Relaxed surfaces of Sr7Ir4O15 (R32)

Miller indices refer to the conventional cell with roughly a = 9.7 Å, c = 13.7 Å. A slab's termination, or an adsorbate's site, needn't be the most stable one. Unless it was free, the lattice is the bulk crystal's, which may come from another functional.

A (11-20) slab (12 Ir, 45 O and 21 Sr atoms), relaxed in r2SCAN with the first 26 atoms held:
78
Lattice="7.1751 0 0 1.3485 10.5272 0 0 0 28.4108" pbc="T T F"
Sr 6.596 3.374 12.529
Sr 1.928 7.153 12.529
O 1.67 1.89 12.599
O 6.854 8.637 12.599
Sr 3.588 0 12.901
O 2.105 4.689 13.372
O 6.419 5.838 13.372
O 6.16 0.822 13.509
O 2.364 9.705 13.509
O 4.237 2.963 13.57
O 4.286 7.564 13.57
Ir 0.842 1.04 14.263
Ir 2.386 2.947 14.263
Sr 4.262 5.264 14.263
Ir 6.137 7.58 14.263
Ir 7.682 9.487 14.263
O 0.424 2.899 15.001
O 8.1 7.628 15.001
O 2.663 1.085 15.189
O 5.86 9.442 15.189
O 0 0 15.772
O 3.038 3.933 15.847
O 5.485 6.594 15.847
Sr 4.996 1.764 15.881
Sr 0.674 5.264 15.855
Sr 3.527 8.763 15.881
O 6.123 3.401 7.813
O 2.401 7.126 7.813
Sr 0.92 1.817 7.979
Sr 7.603 8.711 7.979
Sr 4.262 5.264 8.212
O 5.875 0.568 8.551
O 2.649 9.959 8.551
O 1.719 4.418 8.723
O 6.805 6.109 8.723
O 3.553 2.374 8.755
O 4.971 8.153 8.755
Sr 3.588 0 9.186
Ir 5.418 2.324 9.429
Ir 6.999 4.245 9.442
Ir 1.524 6.282 9.442
Ir 3.105 8.203 9.429
O 7.37 2.376 10.243
O 1.154 8.151 10.243
O 5.163 4.179 10.36
O 3.36 6.348 10.36
O 4.735 1.257 10.944
O 3.789 9.27 10.944
O 0.674 5.264 10.967
Sr 0 0 11.108
Sr 2.838 3.47 11.058
Sr 5.685 7.057 11.058
Sr 1.342 1.884 17.342
Sr 7.182 8.644 17.342
O 6.183 3.326 17.418
O 2.341 7.201 17.418
Sr 4.262 5.264 17.618
O 1.726 4.458 18.304
O 6.798 6.069 18.304
O 5.707 0.493 18.35
O 2.817 10.034 18.35
O 3.623 2.258 18.519
O 4.9 8.269 18.519
Ir 5.507 2.303 19.145
Ir 7.036 4.205 19.072
Ir 1.487 6.322 19.072
Ir 3.016 8.225 19.145
Sr 3.588 0 19.52
O 0.39 2.36 19.76
O 8.134 8.167 19.76
O 5.184 4.226 19.877
O 3.34 6.301 19.877
Sr 0 0 20.361
Sr 2.831 3.686 20.403
Sr 5.692 6.841 20.403
O 0.674 5.264 20.588
O 4.958 1.444 20.795
O 3.565 9.083 20.795

A (01-12) slab (8 Ir, 30 O and 14 Sr atoms), relaxed in r2SCAN with the first 19 atoms held:
52
Lattice="7.1751 0 0 0 9.6586 0 0 0 26.3927" pbc="T T F"
Ir 6.669 0 11.349
O 1.315 0.926 11.304
O 4.811 8.904 11.567
O 4.396 3.939 11.815
O 5.827 1.509 12.389
Sr 2.239 4.829 12.389
Sr 5.827 6.422 12.389
Sr 2.239 8.297 12.389
O 0.082 3.939 12.964
O 6.842 8.904 13.212
Ir 4.985 0 13.429
O 3.163 0.926 13.475
O 1.016 6.413 13.719
Sr 0.83 1.618 14.153
Sr 4.573 3.096 14.279
O 4.157 7.995 14.279
O 2.214 4.136 14.69
Ir 0.364 4.829 14.706
O 5.576 5.567 14.754
O 0.2 8.474 8.131
O 1.531 1.453 8.572
O 3.736 5.948 8.565
Sr 1.398 6.454 9.07
O 4.734 3.344 9.243
Sr 5.006 7.938 9.204
O 2.693 8.853 9.419
Ir 0.934 9.646 9.374
O 6.193 0.849 9.612
O 2.168 4.219 10.046
Ir 4.119 4.867 10.014
O 6.015 5.577 10.048
Sr 3.599 1.59 10.45
Sr 6.959 3.172 10.452
O 0.378 7.967 10.728
O 3.536 6.425 11.16
O 5.447 0.614 15.306
Sr 6.739 7.857 15.405
Ir 3.482 9.64 15.429
O 6.873 3.046 15.602
O 1.565 9.138 15.723
Sr 3.172 6.487 15.827
O 0.803 5.885 16.458
O 2.999 1.574 16.557
Ir 6.047 5.153 16.792
O 4.27 4.337 16.913
Sr 1.937 3.632 17.043
O 3.827 8.727 17.137
Sr 5.353 1.996 17.253
Sr 1.88 0.076 18.016
O 6.364 5.671 18.663
Ir 6.817 3.903 18.911
O 0.467 2.258 18.956

A (10-11) slab (8 Ir, 30 O and 14 Sr atoms), relaxed in r2SCAN with the first 17 atoms held:
52
Lattice="7.1751 0 0 -0.6742 7.1434 0 0 0 28.8573" pbc="T T F"
Ir 4.115 2.785 12.206
Sr 5.827 5.569 12.599
O 4.831 0.881 12.718
O 2.264 2.328 12.728
O 1.016 6.543 13.504
Sr -0.095 1.928 13.772
Sr 2.239 4.492 13.772
O 4.396 3.467 14.04
O 0.082 4.313 14.817
O 5.576 6.734 14.827
Sr 3.648 1.022 14.946
Ir 0.364 6.199 15.338
O 2.214 5.719 15.839
O 1.315 1.053 15.915
O 5.827 2.247 16.219
Sr 4.573 4.712 16.327
Ir 6.669 0.461 16.628
O 0.914 4.575 6.478
O 6.223 6.149 7.751
Ir 1.037 5.54 7.873
Sr 4.561 0.138 8.03
O 2.832 5.039 8.459
O 2.042 0.122 8.719
O 6.464 1.729 9.066
Sr 4.985 4.248 9.449
Ir -0.459 6.979 9.51
O 4.805 6.652 10.2
O 3.778 2.033 10.263
Sr 1.412 3.192 10.285
O 0.201 5.35 10.498
Ir 5.651 1.399 10.878
O 0.338 0.82 11.312
Sr 2.084 6.99 11.361
O 6.067 3.234 11.639
O 3.451 4.584 11.635
O -0.36 5.842 17.265
O 4.828 0.089 17.374
Sr 0.886 3.658 17.426
O 3.133 2.559 17.627
Ir 5.029 1.997 18.091
Sr 2.304 0.159 18.309
O 6.966 1.4 18.38
O 5.453 3.845 18.737
O 2.756 5.182 18.944
Ir 3.556 3.438 19.524
Sr 5.198 6.095 19.532
O 4.428 1.55 19.98
O 1.707 3.136 20.197
O 0.104 6.86 20.566
Sr -0.164 1.884 20.694
O 4.016 4.408 21.136
Sr 1.781 5.327 21.19

A (22-43) slab (20 Ir, 75 O and 35 Sr atoms), relaxed in r2SCAN with the first 52 atoms held:
130
Lattice="10.6132 0 0 -4.3949 16.1416 0 0 0 26.7471" pbc="T T F"
Ir 2.05 3.448 11.286
Sr 1.367 9.041 11.719
O 3.653 8.301 11.785
O -3.095 13.488 11.838
O 0.225 2.951 11.985
O 2.842 10.924 11.959
Sr 0.912 0.233 12.082
O 6.218 0.158 12.119
Sr -0.561 5.642 12.082
Sr -2.01 11.011 12.059
O 2.51 13.778 12.119
O 5.199 5.668 12.213
O -0.264 12.827 12.247
Ir 0.685 14.635 12.153
Sr 8.252 2.024 12.32
Sr 6.674 7.819 12.32
O -0.918 8.537 12.266
O 5.715 10.337 12.258
O 5.83 2.996 12.387
Ir 4.138 4.016 12.443
O -1.106 15.585 12.412
O 2.327 5.073 12.494
O 4.753 15.63 12.505
Sr 5.096 12.946 12.648
O 2.998 2.269 12.659
Ir 3.903 9.732 13.125
Ir 2.962 15.255 13.415
Sr 6.674 4.707 13.849
O 8.959 3.966 13.914
O 2.211 9.153 13.967
O 8.149 6.589 14.088
O 1.137 14.758 14.115
Sr 4.745 1.308 14.211
Sr 3.296 6.677 14.188
O 7.816 9.443 14.248
Sr 1.823 12.04 14.211
O 7.13 11.965 14.248
O -0.107 1.334 14.342
Ir 5.991 10.3 14.282
Sr 1.367 3.485 14.449
O 4.389 4.203 14.395
O 0.408 6.003 14.387
O 5.043 8.493 14.376
Sr -1.45 13.831 14.449
O 4.201 11.25 14.541
O -3.871 14.803 14.516
O 7.633 0.738 14.623
O -0.554 11.296 14.634
Ir 5.05 15.823 14.572
Sr -0.21 8.612 14.777
O 3.91 14.076 14.788
Ir -1.403 5.397 15.254
O 7.664 1.058 6.814
O 9.639 2.784 8.222
Ir 8.086 1.685 8.345
O 6.94 5.795 8.36
O -1.882 7.878 8.511
Sr -1.105 5.479 8.697
O 5.285 8.181 9.049
Ir 6.923 7.473 9.174
Sr 6.835 13.526 9.219
O 6.578 1.547 9.477
O -1.671 12.593 9.777
O 9.16 1.179 10.022
O 0.91 4.504 10.016
Sr 0.688 12.17 10.009
O 4.716 12.915 10.037
O -2.444 15.313 9.955
O 1.646 1.907 10.105
Ir -0.249 2.802 10.059
Sr 6.322 4.062 10.052
O -0.186 10.041 10.14
O 0.444 14.671 10.131
Sr 4.628 10.432 10.19
Sr 3.32 15.217 10.241
Sr 3.988 0.994 10.349
O 0.467 7.237 10.26
Ir -1.187 8.364 10.326
O 7.601 9.157 10.341
O 3.859 3.845 10.385
O 8.705 3.862 10.48
Sr 3.108 6.302 10.455
O 8.218 6.727 10.543
Ir -1.427 14.076 11.024
Ir -2.343 10.907 15.575
Sr 8.7 2.36 16.058
Sr 5.651 13.037 16.093
O -0.794 15.689 16.075
O 2.669 2.238 16.217
O 7.48 4.829 16.177
Sr 6.985 7.674 16.156
Sr 1.241 0.287 16.288
O 6.408 10.292 16.275
O 5.676 1.812 16.447
O 4.524 6.882 16.38
O 1.718 7.662 16.379
Sr 3.678 9.452 16.364
Sr 2.215 15.382 16.428
O 2.495 5.098 16.481
Ir 0.673 5.958 16.492
O 5.07 15.977 16.534
O -0.282 4.136 16.615
O -1.128 6.93 16.648
Sr 4.985 4.387 16.745
O 1.577 10.58 16.819
O 1.051 13.228 16.835
O -1.27 9.823 16.934
Ir -0.168 11.562 16.853
O -2.094 12.515 16.906
Ir 3.959 1.128 17.333
Ir 3.01 6.707 17.681
O 4.771 11.989 18.049
Sr -0.736 14.332 18.168
Ir 6.439 2.064 18.342
Sr 2.07 3.385 18.265
Sr 8.543 5.274 18.34
Sr 0.57 8.817 18.276
O 5.358 0.198 18.402
O 2.402 0.527 18.368
O 1.09 6.096 18.448
O 4.449 2.641 18.515
Sr 6.766 10.908 18.54
Sr 2.473 12.084 18.503
O 6.862 6.899 18.573
O 7.995 2.786 18.786
O 0.042 11.645 18.798
Ir 5.103 7.626 18.928
O 3.102 8.286 18.894
O 4.267 5.913 18.967
O 5.71 9.08 19.72

A (11-23) slab (16 Ir, 60 O and 28 Sr atoms), relaxed in r2SCAN with the first 37 atoms held:
104
Lattice="7.1751 0 0 -0.6742 15.4144 0 0 0 28.3568" pbc="T T F"
O 0.082 7.493 11.842
O 5.403 14.356 11.822
O 4.811 2.605 12.132
O 5.827 5.013 12.132
Ir 3.44 13.679 12.119
O 1.589 13.033 12.371
O 3.463 0.09 12.505
O 5.576 9.635 12.969
Sr 2.239 2.315 13.112
Sr 6.406 12.195 13.112
Ir 0.364 8.925 13.175
O 3.163 4.835 13.351
Sr 4.573 7.15 13.366
O 2.214 8.268 13.397
Ir 4.985 3.95 13.625
O 6.842 3.166 13.678
Sr 2.974 10.85 13.735
Sr 5.827 0.552 13.753
Sr 0.83 5.718 13.753
O 3.722 13.437 14.061
Sr 1.565 14.47 14.296
O 0.64 10.43 14.609
O 6.822 7.722 14.737
O 1.016 0.999 15.006
O 4.157 2.676 14.992
Ir 5.994 9.576 14.968
O 5.403 5.278 15.12
O -0.592 13.829 15.14
Ir 3.44 4.601 15.417
O 4.137 8.941 15.43
O 5.152 11.349 15.43
O 1.589 3.955 15.669
O 2.788 6.427 15.803
O 5.576 0.557 16.267
Sr 6.406 3.117 16.41
Sr 1.565 8.651 16.41
Ir -0.311 15.261 16.473
O 0.341 13.429 6.97
Sr 2.207 1.516 7.305
O 1.601 3.518 8.274
O 4.955 5.582 8.34
Ir -0.325 12.541 8.274
O 0.381 10.837 8.387
O 0.478 1.034 8.622
O 5.013 11.787 8.818
Sr 0.269 5.504 8.984
O 3.824 8.833 9.018
O 5.79 14.193 8.986
O 6.3 7.709 9.061
O 2.565 6.351 9.168
Ir 4.455 7.12 9.158
O 2.829 1.672 9.679
O 6.24 3.285 9.699
Ir 0.965 2.481 9.809
Sr 3.624 4.25 10.093
Sr 2.094 11.571 10.114
O 3.099 13.895 10.076
Sr 5.169 0.795 10.159
Sr 5.999 9.806 10.169
Ir 4.97 13.054 10.303
O -0.362 12.365 10.37
Sr 0.773 14.864 10.48
Sr 2.055 8.04 10.741
O 4.289 6.887 10.963
O 1.366 3.989 11.207
O 0.319 1.404 11.494
Ir 6.681 3.265 11.663
O 1.026 10.084 11.71
O 4.139 11.753 11.703
Sr 4.061 13.461 16.49
O 1.551 14.517 16.733
O 2.442 11.127 16.814
Sr 2.995 1.674 16.874
Ir 4.31 10.27 16.927
Sr 0.156 12.049 16.93
Sr 5.022 7.002 16.957
O 6.223 9.506 16.986
O 3.819 4.401 17.378
Sr 1.602 5.357 17.618
O 0.672 1.417 17.981
O 6.159 14.07 18.082
O 3.526 8.862 18.163
Ir 5.943 0.525 18.375
O 4.788 11.594 18.378
O 0.459 7.349 18.451
O 3.621 14.837 18.487
O 5.442 2.439 18.815
Ir 2.898 10.771 18.924
Sr 1.306 14.704 19.172
O 1.167 10.002 19.338
O 5.161 6.823 19.533
Sr 5.976 9.299 19.456
O 2.297 12.517 19.499
Sr 4.181 4.55 19.824
Ir -0.179 6.077 19.802
O 1.803 5.473 20.001
Sr 4.545 13.292 20.018
Ir 4.243 1.487 20.159
Sr 2.474 8.026 20.161
O 6.118 0.578 20.366
Sr 0.358 2.619 20.352
O 3.764 10.185 20.581
O 2.533 1.403 20.752
O 6.412 4.722 20.924

A (12-35) slab (20 Ir, 75 O and 35 Sr atoms), relaxed in r2SCAN with the first 49 atoms held:
130
Lattice="7.1751 0 0 -0.6742 24.7136 0 0 0 25.7293" pbc="T T F"
O 3.838 6.975 10.942
Ir 4.115 15.904 10.901
O 0.341 5.278 11.043
Sr 2.913 1.121 11.107
Ir 5.659 6.061 11.095
O 2.264 15.23 11.064
Ir -0.507 20.895 11.12
O 6.25 11.783 11.203
Sr 5.247 9.267 11.265
Ir 1.038 11.051 11.313
O 2.889 10.371 11.446
Sr 1.504 7.797 11.457
O 3.463 17.662 11.527
O 4.811 20.204 11.493
Sr -0.095 14.301 11.687
O 5.827 22.59 11.814
O 0.756 0.373 11.858
O 1.69 2.952 12.069
Sr 3.648 12.885 12.125
O 4.831 4.616 12.28
Sr 2.239 19.785 12.426
O 0.321 9.651 12.7
O 6.077 7.178 12.754
O 4.396 15.405 12.793
Sr 5.827 17.953 12.825
O 1.315 12.352 12.935
Ir 4.115 6.467 12.958
O 3.163 22.252 12.999
O 2.264 5.793 13.121
O -0.333 20.554 13.1
Ir 6.669 11.458 13.177
Sr 2.239 16.398 13.164
Ir 4.985 21.338 13.152
O 6.25 2.346 13.26
Sr 4.573 24.543 13.323
Ir 1.038 1.614 13.37
O 2.889 0.934 13.503
Sr 0.83 23.073 13.514
O 3.463 8.225 13.584
O 4.811 10.767 13.55
Sr -0.095 4.864 13.744
O 5.827 13.153 13.871
O 0.082 15.65 13.915
O 1.016 18.229 14.126
Sr 3.648 3.448 14.182
O 4.157 19.893 14.337
Sr 2.239 10.348 14.483
O 0.321 0.214 14.758
O 5.403 22.455 14.811
O 1.119 20.847 7.143
O 6.7 13.864 8.292
Sr 4.619 7.241 8.449
O 0.313 16.257 8.411
O 4.851 23.548 8.419
O 1.959 6.831 8.536
O 4.791 9.621 8.742
O 1.188 4.099 8.813
Sr 2.102 14.395 8.806
Ir 1.245 20.532 8.807
O 6.677 1.126 8.856
Sr 2.653 10.356 8.862
Sr 6.334 11.521 8.878
O 4.145 16.438 8.91
Ir 4.924 0.473 9.066
Ir 0.554 5.825 9.133
Ir 5.924 15.327 9.089
O 2.998 19.844 9.126
O 6.465 21.142 9.156
O 2.418 24.409 9.191
Sr 5.251 18.803 9.34
O 5.654 5.095 9.373
Sr -0.046 23.718 9.437
Sr 1.9 17.593 9.509
O 4.328 2.281 9.614
O 0.652 9.79 9.862
O 1.629 12.323 9.864
O 6.543 7.408 9.951
O 4.524 14.067 10.005
Sr 3.728 22.275 10.128
O 0.482 19.282 10.402
Sr 6.652 2.86 10.478
Sr 3.015 4.367 10.466
O 1.34 21.557 10.6
O 5.991 16.689 10.673
O 5.027 0.004 10.922
O 3.271 12.901 14.694
Sr 5.694 8.621 14.82
O 4.475 5.964 14.851
O 1.352 2.947 15.101
O 6.871 11.083 15.132
Ir 3.494 21.654 15.112
Sr 2.272 6.965 15.229
Ir 4.934 11.915 15.246
Sr 4.702 15.032 15.18
Ir 6.655 2.042 15.303
Ir 0.349 16.898 15.446
Sr 1.048 13.683 15.53
O 1.718 20.929 15.472
O 4.838 1.371 15.616
O 2.296 16.156 15.555
O 5.595 17.536 15.618
Sr 6.462 20.412 15.926
Sr 2.452 0.688 16.01
O 5.769 3.668 15.974
Sr 2.897 18.626 16.045
O 2.888 23.355 15.998
O 0.858 8.559 16.189
O 4.305 10.451 16.43
O 6.712 15.497 16.682
Sr 5.363 23.814 16.821
O 1.887 11.487 16.917
O 0.473 18.328 16.949
O 4.002 20.937 16.874
O 5.475 12.581 17.069
O 5.732 7.968 17.248
O 6.701 1.724 17.264
Ir 4.648 2.515 17.326
Ir 0.258 7.047 17.322
Sr 4.573 5.802 17.357
O 2.046 6.037 17.374
O -0.191 22.366 17.42
Sr -0.282 10.376 17.478
Ir 3.606 11.974 17.515
Sr 0.899 3.874 17.65
Ir 6.197 17.163 17.611
Sr 1.944 21.901 17.772
O 3.243 2.827 18.334
O 6.727 5.66 18.38
O 3.453 12.765 19.011
O 5.674 17.262 19.229

A (22-43) slab (20 Ir, 75 O and 35 Sr atoms), relaxed in r2SCAN with the first 39 atoms held:
130
Lattice="10.6132 0 0 -4.3949 16.1416 0 0 0 25.7563" pbc="T T F"
O 5.83 11.666 10.93
O 3.289 8.112 10.956
O -1.466 8.158 11.049
Ir 4.138 12.686 10.987
O 2.327 13.742 11.037
Sr -1.122 5.474 11.191
O 2.998 10.938 11.203
Ir 8.298 2.259 11.668
Ir 7.357 7.782 11.959
Sr 6.674 13.376 12.392
O 6.606 1.681 12.51
O -1.654 12.635 12.457
O -2.464 15.258 12.631
O 5.532 7.286 12.658
Sr 3.296 15.346 12.732
O 1.598 1.971 12.792
Ir -0.227 2.828 12.826
O 0.912 4.492 12.792
Sr 6.218 4.567 12.755
Sr 4.745 9.977 12.755
O 9.438 1.02 12.92
O -0.107 10.003 12.886
O 4.389 12.872 12.938
O 0.408 14.672 12.931
Sr 2.945 6.359 12.993
Sr 1.367 12.154 12.993
O 8.596 3.778 13.085
O 0.524 7.331 13.059
Ir -1.168 8.351 13.116
O 3.841 3.823 13.178
O 7.633 9.407 13.167
Sr 4.185 1.139 13.321
O 8.305 6.603 13.332
Ir -1.403 14.066 13.798
Ir 2.05 3.448 14.088
Sr 1.367 9.041 14.521
O 3.653 8.301 14.587
O -3.095 13.488 14.64
O 2.842 10.924 14.761
O 5.236 15.998 7.252
Sr 0.638 5.955 7.759
O -1.088 9.721 7.94
O 6.057 10.079 7.927
Ir 0.613 0.217 7.956
O 2.818 5.053 8.357
O 2.04 7.776 8.409
Sr 7.29 8.307 8.497
Sr 6.329 12.248 8.516
O -1.28 5.028 8.592
O 0.732 12.837 8.564
O 4.247 2.464 8.652
Sr 9.124 2.756 8.727
O 4.891 7.083 8.687
Sr 3.895 9.58 8.74
O 1.575 10.49 8.742
Ir -0.403 11.156 8.707
Ir 3.146 0.855 8.809
Sr 5.309 4.603 8.798
O 0.329 15.915 8.795
O 1.326 1.761 8.936
O 3.844 12.465 8.927
Sr 3.56 14.967 8.965
O -1.958 12.195 9.129
O -2.516 15.477 9.162
Ir 3.008 6.566 9.543
Ir 2.029 12.071 9.815
Sr 5.728 1.408 10.232
O 8.109 0.833 10.274
O 1.25 6.071 10.254
Sr -0.655 14.113 10.32
O 7.18 3.392 10.45
Sr 2.243 3.572 10.489
Sr 0.947 8.758 10.604
O 0.26 11.628 10.563
O 3.253 1.144 10.741
O 6.925 6.279 10.686
Ir 5.1 7.149 10.706
O 6.23 8.839 10.679
O 5.169 14.384 10.74
O -0.465 2.867 10.841
O 4.133 5.34 10.866
Sr 0.576 0.383 11.03
Sr -2.144 10.711 11.198
Sr 0.828 0.195 14.702
Sr -0.504 5.623 14.676
O 6.181 0.166 14.935
Sr 8.104 1.947 14.917
O 0.172 2.926 14.865
Sr -1.922 10.983 14.885
O 2.479 13.79 14.922
O 4.605 15.568 14.938
Sr 6.345 7.778 14.98
O -0.256 12.84 14.983
Ir 0.694 14.632 14.995
O -0.993 8.511 15.113
O 5.601 10.423 15.087
O -1.129 15.575 15.236
O 2.409 5.075 15.271
O 3.098 2.235 15.402
Ir 4.227 3.992 15.388
O 5.342 5.66 15.455
Sr 5.187 12.923 15.486
O 5.984 3.004 15.619
Ir 3.893 9.73 15.965
Ir 3.127 15.283 16.173
Sr 4.835 1.12 16.749
O 8.877 5.024 16.792
O 2.177 9.102 16.818
O 7.156 11.788 16.777
Sr 1.827 12.009 16.828
Sr 3.265 6.774 16.871
Ir 6.181 10.148 17.014
O 1.177 14.745 16.962
O 5.022 8.443 17.117
Sr -1.748 13.343 17.108
O 8.28 0.629 17.175
Sr 1.61 3.368 17.151
O 4.399 11.194 17.179
O -0.385 11.322 17.193
Sr 6.51 4.655 17.297
O 4.456 14.512 17.34
O 4.15 3.986 17.4
Sr -0.57 9.078 17.585
Ir 5.677 16.027 17.713
O 0.098 1.553 17.847
O 7.56 9.374 17.806
O 1.131 5.626 17.857
Ir -0.656 5.926 18.015
O -3.579 14.917 17.984
O -1.342 7.074 19.14

A (01-15) slab (16 Ir, 60 O and 28 Sr atoms), relaxed in r2SCAN with the first 37 atoms held:
104
Lattice="9.6586 0 0 4.8293 14.6539 0 0 0 25.5175" pbc="T T F"
O 5.755 3.339 10.907
O 4.136 9.241 11.167
Sr 11.277 10.726 11.163
Ir 9.659 7.865 11.33
Sr 3.467 2.087 11.588
Sr 9.659 2.087 11.588
Ir 4.829 5.023 11.604
Ir 9.659 13.805 11.572
Ir 4.829 10.963 11.846
Sr 6.448 8.102 12.013
O 8.965 9.586 12.009
O 5.755 0.834 12.269
O 4.075 6.678 12.474
O 11.243 8.119 12.484
Sr 12.754 13.884 12.513
O 5.567 12.777 12.596
O 7.995 14.272 12.663
O 8.768 3.893 12.899
O 6.338 5.435 12.877
Sr 11.251 5.435 12.877
O 8.768 6.976 12.854
O 12.824 11.252 13.09
Sr 7.925 11.64 13.24
O 10.397 12.747 13.157
O 1.584 2.751 13.269
O 4.075 4.192 13.279
O 5.755 10.036 13.484
O 8.965 1.283 13.744
Sr 6.448 2.768 13.74
Ir 9.659 14.561 13.907
Ir 4.829 5.847 14.15
Sr 3.467 8.783 14.165
Sr 9.659 8.783 14.165
Ir 4.829 11.719 14.181
Ir 9.659 3.005 14.423
Sr 1.618 0.144 14.59
O 4.136 1.629 14.586
Sr 5.864 6.46 7.412
O 8.279 7.154 7.36
O 11.048 6.419 7.776
O 8.084 0.945 7.874
O 3.821 5.259 7.975
O 4.62 8.199 8.097
O 8.29 12.591 8.14
O 6.37 4.106 8.309
O 5.313 13.984 8.408
Sr 1.75 3.974 8.528
Sr 12.696 13.16 8.489
Ir 9.55 7.051 8.561
Ir 9.643 1.096 8.816
O 3.891 2.704 8.799
Sr 4.79 10.227 8.842
O 10.788 11.571 8.835
Sr 6.061 1.644 9.008
Ir 9.734 13.155 9.047
Ir 4.761 4.313 9.306
O 9.22 2.955 9.383
O 10.509 8.505 9.624
Sr 8.49 10.253 9.556
Sr 3.188 7.221 9.738
O 4.204 0.126 9.948
O 1.508 1.229 9.986
O 8.17 7.696 10.037
O 5.635 6.074 10.075
O 10.173 6.168 10.312
Sr 6.721 13.35 10.265
O 11.268 13.736 10.339
O 13.522 11.927 10.402
Sr 7.877 4.945 10.534
O 3.071 4.609 10.624
O 6.353 10.699 10.588
O 8.72 12.106 11.116
O 5.711 7.596 14.455
O 13.517 13.396 14.664
Sr 7.946 5.762 14.876
O 10.359 4.883 14.975
O 6.354 0.257 15.231
Sr 2.867 3.555 15.265
O 6.385 12.101 15.311
O 3.207 6.054 15.386
Sr 11.451 12.322 15.52
O 5.354 4.532 15.571
O 8.804 13.787 15.568
O 8.133 3.02 15.769
O 8.372 10.343 15.822
O 4.369 10.631 15.834
O 0.838 2.041 16.014
O 11.411 8.75 16.127
O 8.975 7.803 16.225
Sr 8.545 0.506 16.293
Sr 6.551 8.774 16.331
Sr 4.804 0.998 16.717
Ir 4.897 12.297 16.747
Ir 4.7 5.991 16.781
Ir 9.916 9.675 16.768
O 6.477 6.312 17.041
Sr 10.88 6.492 16.996
Ir 9.574 3.475 17.073
Sr 7.91 12.327 17.15
O 5.893 13.903 17.077
O 10.154 11.361 17.496
O 13.077 12.781 17.651
O 3.618 6.505 18.046
O 9.807 4.405 18.511
